Relaxed crystal structures

B4C (R-3m), relaxed in SCAN:
{"group": "R-3m", "cell": {"a": 7.44, "c": 15.339}, "sites": [["B", "18h", 0.4509, 0.5491, 0.0355], ["B", "18h", 0.4571, 0.5429, 0.1454], ["C", "6c", 0, 0, 0.3584], ["C", "3b", 0, 0, 0.5]]}

B4C (R-3m), relaxed in SCAN:
{"group": "R-3m", "cell": {"a": 5.62, "c": 12.048}, "sites": [["B", "18h", 0.4413, 0.5587, 0.0527], ["B", "18h", 0.5007, 0.4993, 0.1929], ["C", "6c", 0, 0, 0.1099], ["C", "3a", 0, 0, 0]]}

Cs4(OCN)Cl3 (I4mm), relaxed in r2SCAN:
{"group": "I4mm", "cell": {"a": 8.242, "c": 9.07}, "sites": [["Cs", "8c", 0.2476, 0.2476, 0.25], ["O", "2a", 0, 0, 0.8565], ["C", "2a", 0, 0, -0.0096], ["N", "2a", 0, 0, 0.1211], ["Cl", "2a", 0, 0, 0.5015], ["Cl", "4b", 0, 0.5, -0.0028]]}
